Relaxed structures: Pm-3m VRh3(100) on Pm-3m NbRh3(100)

1 cell of VRh3(100) on 1 of NbRh3(100), with [001] along [010]; the film is strained by +2.4% and +2.4% in the plane and −2.1% along its normal. The learned potential PET-MAD placed the film on the substrate, for up to three pairs of terminations. DFT then relaxed up to 6 Å on each side of the interface, with the rest of the substrate held and the rest of the film rigid, and the same atoms of each slab alone.

The interface (3 Nb, 21 Rh and 4 V atoms), relaxed in r2SCAN+rVV10:
28
Lattice="3.8597 0 0 0 3.8597 0 0 0 38.4" pbc="T T F"
Rh 1.93 1.93 7.155
Nb 0.002 3.859 7.202
Rh 1.928 0 9.014
Rh 3.859 1.928 9.013
Nb 3.859 0.001 11.001
Rh 1.93 1.93 10.963
Rh 1.93 0 12.893
Rh 0 1.93 12.893
Nb 0.001 0.001 14.822
Rh 1.931 1.93 14.82
Rh 1.931 0 16.755
Rh 0.001 1.931 16.754
Rh 1.93 1.931 18.576
V 0.003 3.859 18.57
Rh 1.93 0.001 20.405
Rh 0.001 1.931 20.405
Rh 1.93 1.931 22.239
V 0.004 3.858 22.25
Rh 1.931 0 24.063
Rh 0.001 1.93 24.063
V 0.001 0 25.909
Rh 1.931 1.93 25.909
Rh 1.928 0 27.7
Rh 0 1.93 27.701
Rh 1.927 1.928 29.546
V 0.011 0.004 29.655
Rh 0.002 1.932 31.273
Rh 1.935 3.858 31.273

The strained slab of Pm-3m VRh3(100) alone (12 Rh and 4 V atoms), relaxed in r2SCAN+rVV10:
16
Lattice="3.8597 0 0 0 3.8597 0 0 0 25.92" pbc="T T F"
Rh 1.909 1.932 6.588
V 0.027 0.003 6.858
Rh 1.937 0.002 8.412
Rh 3.859 1.932 8.412
Rh 1.934 1.932 10.308
V 0.01 0.002 10.379
Rh 1.934 0.002 12.134
Rh 0.004 1.932 12.134
V 0.004 0.002 13.98
Rh 1.934 1.932 13.98
Rh 1.931 0.002 15.771
Rh 0.003 1.932 15.772
Rh 1.93 1.931 17.617
V 0.014 0.007 17.726
Rh 1.939 0.001 19.344
Rh 0.005 1.935 19.344

The interface (3 Nb, 21 Rh and 4 V atoms), relaxed in r2SCAN+rVV10:
28
Lattice="3.8597 0 0 0 3.8597 0 0 0 38.4" pbc="T T F"
Rh 0.002 1.93 7.121
Rh 1.933 3.857 7.121
Rh 1.93 1.929 8.918
Nb 0 3.859 8.877
Rh 0.001 1.929 10.854
Rh 1.929 3.859 10.854
Nb 0 3.859 12.74
Rh 1.93 1.929 12.768
Rh 0 1.929 14.709
Rh 1.93 3.859 14.709
Nb 0 3.858 16.548
Rh 1.931 1.929 16.653
Rh 1.926 3.858 18.574
V 3.855 1.929 18.732
Rh 1.927 1.929 20.421
Rh 3.857 3.858 20.422
V 3.854 1.928 22.336
Rh 1.927 3.858 22.276
Rh 1.926 1.928 24.112
Rh 3.856 3.858 24.112
V 3.856 1.928 25.957
Rh 1.926 3.858 25.957
Rh 1.924 1.928 27.749
Rh 3.855 3.858 27.749
Rh 1.923 3.857 29.594
V 0.006 1.933 29.704
Rh 3.857 0.001 31.321
Rh 1.931 1.927 31.321

The interface (3 Nb, 21 Rh and 4 V atoms), relaxed in r2SCAN+rVV10:
28
Lattice="3.8597 0 0 0 3.8597 0 0 0 38.4" pbc="T T F"
Rh 0.002 1.93 7.064
Rh 1.933 3.857 7.064
Nb 0 3.859 8.82
Rh 1.93 1.929 8.861
Rh 0.001 1.929 10.796
Rh 1.929 3.859 10.797
Rh 1.93 1.929 12.702
Nb 0 3.859 12.7
Rh 0 1.929 14.635
Rh 1.93 3.859 14.635
Nb 0 3.859 16.526
Rh 1.93 1.929 16.552
Rh 1.929 0 18.492
Rh 0 1.93 18.492
Rh 1.929 1.93 20.3
V 0.001 3.858 20.274
Rh 1.929 0 22.15
Rh 0 1.931 22.15
V 0 0 23.966
Rh 1.93 1.93 23.966
Rh 1.93 0 25.812
Rh 0 1.93 25.812
V 3.856 0 27.57
Rh 1.931 1.928 27.648
Rh 3.858 1.926 29.517
Rh 1.927 3.857 29.516
V 0.003 0 31.125
Rh 1.927 1.924 31.36

The strained slab of Pm-3m VRh3(100) alone (12 Rh and 4 V atoms), relaxed in r2SCAN+rVV10:
16
Lattice="3.8597 0 0 0 3.8597 0 0 0 25.92" pbc="T T F"
Rh 1.931 0.001 6.573
Rh 0.001 1.93 6.573
V 0.002 0.001 8.168
Rh 1.931 1.931 8.301
Rh 1.93 0.001 10.16
Rh 0.001 1.93 10.16
V 0.001 0.001 11.943
Rh 1.93 1.931 11.943
Rh 1.93 0.001 13.789
Rh 0.001 1.931 13.789
V 3.857 0.001 15.546
Rh 1.931 1.929 15.625
Rh 3.859 1.927 17.494
Rh 1.928 3.858 17.493
V 0.003 0.001 19.102
Rh 1.928 1.925 19.337
